Relaxed structures: Cs2LiBi

One point defect at a time was put into Cs2LiBi: Li vacancy; Bi vacancy; Li interstitial. The perfect cell has 32 atoms. Its lattice was held, and the atoms relaxed.

A neutral Li vacancy in Cs2LiBi (Cmcm), 32-atom cell, relaxed in r2SCAN:
{"group": "P2/m", "cell": {"a": 11.342, "b": 11.89, "c": 11.342, "beta": 105.27}, "sites": [["Bi", "2m", 0.0036, 0, 0.2548], ["Bi", "2m", 0.4893, 0, 0.254], ["Bi", "2n", 0.2443, 0.5, 0.504], ["Bi", "2n", 0.2551, 0.5, 0.9925], ["Cs", "4o", 0.0558, 0.3317, 0.1947], ["Cs", "4o", 0.2017, 0.169, 0.5578], ["Cs", "4o", 0.3006, 0.1647, 0.9452], ["Cs", "4o", 0.4445, 0.3341, 0.3046], ["Li", "1e", 0.5, 0.5, 0], ["Li", "1f", 0, 0.5, 0.5], ["Li", "1g", 0.5, 0, 0.5], ["Li", "2m", 0.2461, 0, 0.2516], ["Li", "2n", 0.2493, 0.5, 0.7482]]}

A neutral Li vacancy in Cs2LiBi (Cmcm), 32-atom cell, relaxed in PBEsol:
{"group": "P2/m", "cell": {"a": 11.165, "b": 11.674, "c": 11.165, "beta": 105.79}, "sites": [["Bi", "2m", 0.002, 0, 0.2554], ["Bi", "2m", 0.4935, 0, 0.2516], ["Bi", "2n", 0.247, 0.5, 0.5015], ["Bi", "2n", 0.2524, 0.5, 0.9954], ["Cs", "4o", 0.0556, 0.3309, 0.1952], ["Cs", "4o", 0.2011, 0.1698, 0.558], ["Cs", "4o", 0.3007, 0.1656, 0.9458], ["Cs", "4o", 0.4448, 0.3331, 0.3045], ["Li", "1e", 0.5, 0.5, 0], ["Li", "1f", 0, 0.5, 0.5], ["Li", "1g", 0.5, 0, 0.5], ["Li", "2m", 0.2477, 0, 0.2523], ["Li", "2n", 0.2494, 0.5, 0.7485]]}

A neutral Li vacancy in Cs2LiBi (Cmcm), 32-atom cell, relaxed in r2SCAN+rVV10:
{"group": "P2/m", "cell": {"a": 11.211, "b": 11.756, "c": 11.211, "beta": 105.42}, "sites": [["Bi", "2m", 0.003, 0, 0.2555], ["Bi", "2m", 0.4908, 0, 0.2528], ["Bi", "2n", 0.2454, 0.5, 0.5023], ["Bi", "2n", 0.2539, 0.5, 0.9932], ["Cs", "4o", 0.0566, 0.3311, 0.1938], ["Cs", "4o", 0.2015, 0.1696, 0.5581], ["Cs", "4o", 0.3006, 0.1651, 0.9446], ["Cs", "4o", 0.4445, 0.3336, 0.3048], ["Li", "1e", 0.5, 0.5, 0], ["Li", "1f", 0, 0.5, 0.5], ["Li", "1g", 0.5, 0, 0.5], ["Li", "2m", 0.2466, 0, 0.2516], ["Li", "2n", 0.249, 0.5, 0.7478]]}

A neutral Bi vacancy in Cs2LiBi (Cmcm), 32-atom cell, spin-polarized, relaxed in r2SCAN:
{"group": "Amm2", "cell": {"a": 11.89, "b": 13.766, "c": 18.028}, "sites": [["Bi", "2a", 0, 0, 0.2551], ["Bi", "2a", 0, 0, 0.7544], ["Bi", "2b", 0.5, 0, 0.507], ["Bi", "4d", 0, 0.2492, 0.9939], ["Bi", "4e", 0.5, 0.2455, 0.749], ["Cs", "4c", 0.1645, 0, 0.0571], ["Cs", "4c", 0.1655, 0, 0.5557], ["Cs", "4c", 0.3292, 0, 0.8017], ["Cs", "4c", 0.3335, 0, 0.3039], ["Cs", "8f", 0.1671, 0.2492, 0.1942], ["Cs", "8f", 0.3294, 0.2394, 0.4429], ["Li", "4d", 0, 0.1245, 0.8742], ["Li", "4d", 0, 0.1252, 0.3743], ["Li", "4e", 0.5, 0.1219, 0.1315], ["Li", "4e", 0.5, 0.1287, 0.6246]]}

A neutral Bi vacancy in Cs2LiBi (Cmcm), 32-atom cell, spin-polarized, relaxed in PBEsol:
{"group": "Amm2", "cell": {"a": 11.674, "b": 13.472, "c": 17.81}, "sites": [["Bi", "2a", 0, 0, 0.2518], ["Bi", "2a", 0, 0, 0.7515], ["Bi", "2b", 0.5, 0, 0.5034], ["Bi", "4d", 0, 0.2494, 0.9965], ["Bi", "4e", 0.5, 0.2451, 0.7506], ["Cs", "4c", 0.1652, 0, 0.0569], ["Cs", "4c", 0.1662, 0, 0.5555], ["Cs", "4c", 0.3271, 0, 0.8018], ["Cs", "4c", 0.332, 0, 0.3031], ["Cs", "8f", 0.1676, 0.2495, 0.1945], ["Cs", "8f", 0.3284, 0.2403, 0.4437], ["Li", "4d", 0, 0.1249, 0.8739], ["Li", "4d", 0, 0.1254, 0.3738], ["Li", "4e", 0.5, 0.1206, 0.1316], ["Li", "4e", 0.5, 0.1267, 0.6248]]}

A neutral Bi vacancy in Cs2LiBi (Cmcm), 32-atom cell, spin-polarized, relaxed in r2SCAN+rVV10:
{"group": "Amm2", "cell": {"a": 11.756, "b": 13.584, "c": 17.84}, "sites": [["Bi", "2a", 0, 0, 0.2541], ["Bi", "2a", 0, 0, 0.754], ["Bi", "2b", 0.5, 0, 0.5054], ["Bi", "4d", 0, 0.2495, 0.9955], ["Bi", "4e", 0.5, 0.2464, 0.7491], ["Cs", "4c", 0.1656, 0, 0.0572], ["Cs", "4c", 0.1664, 0, 0.5569], ["Cs", "4c", 0.3295, 0, 0.8025], ["Cs", "4c", 0.3332, 0, 0.3043], ["Cs", "8f", 0.1674, 0.2492, 0.1942], ["Cs", "8f", 0.3292, 0.2404, 0.4425], ["Li", "4d", 0, 0.1248, 0.8747], ["Li", "4d", 0, 0.1249, 0.3748], ["Li", "4e", 0.5, 0.1213, 0.1293], ["Li", "4e", 0.5, 0.129, 0.624]]}

A neutral Li interstitial in Cs2LiBi (Cmcm), 32-atom cell, relaxed in r2SCAN:
33
Lattice="0 9.0141 6.883 0 -9.0141 6.883 11.8897 0 0" pbc="T T T"
Bi 11.788 -2.179 1.667
Cs 7.88 -1.287 1.657
Cs 3.807 -1.092 1.693
Bi 6.08 2.404 2.075
Li 0.013 -0.028 3.375
Cs 9.874 -3.422 5.096
Cs 1.907 -3.291 5.096
Bi 5.848 -2.628 5.096
Cs 8.204 0.738 5.095
Cs 3.894 0.986 5.097
Bi 0.096 2.125 5.096
Li 6.218 3.679 5.099
Cs 9.83 5.664 5.095
Cs 1.911 5.77 5.097
Bi 5.836 6.665 5.097
Li 0.014 -0.027 6.816
Li 5.982 -4.681 6.908
Li 5.73 4.974 7.285
Bi 6.079 2.404 8.119
Bi 11.79 -2.179 8.525
Cs 7.881 -1.285 8.535
Cs 3.809 -1.095 8.499
Cs 9.99 3.197 8.475
Cs 2.054 3.319 8.492
Cs 9.991 -5.817 8.6
Cs 2.055 -5.695 8.583
Li 5.734 -4.041 9.793
Li 5.981 4.333 10.168
Li 0.001 -0.034 10.251
Cs 8.052 1.208 11.98
Cs 4.027 1.357 11.978
Bi 0.107 2.108 11.979
Li 0 -0.035 13.706

A neutral Li interstitial in Cs2LiBi (Cmcm), 32-atom cell, relaxed in r2SCAN+rVV10:
33
Lattice="0 8.9198 6.7921 0 -8.9198 6.7921 11.7557 0 0" pbc="T T T"
Cs 7.776 -1.286 1.629
Bi 11.638 -2.17 1.651
Cs 3.754 -1.067 1.671
Bi 6.032 2.355 2.031
Li 0.015 -0.014 3.331
Cs 9.74 -3.402 5.029
Cs 1.874 -3.243 5.03
Bi 5.754 -2.567 5.029
Cs 8.131 0.698 5.029
Cs 3.85 0.987 5.028
Bi 0.104 2.138 5.029
Li 6.188 3.628 5.025
Cs 9.709 5.592 5.029
Cs 1.881 5.72 5.029
Bi 5.755 6.601 5.027
Li 0.014 -0.014 6.728
Li 5.927 -4.645 6.787
Li 5.636 4.911 7.199
Bi 6.033 2.356 8.026
Bi 11.637 -2.17 8.408
Cs 7.775 -1.286 8.428
Cs 3.752 -1.059 8.389
Cs 9.888 3.16 8.377
Cs 2.048 3.308 8.392
Cs 9.886 -5.76 8.474
Cs 2.047 -5.608 8.459
Li 5.631 -4.007 9.646
Li 0.004 -0.03 10.115
Li 5.927 4.276 10.062
Cs 7.977 1.16 11.819
Cs 4.003 1.349 11.825
Bi 0.129 2.107 11.821
Li 0.005 -0.03 13.529
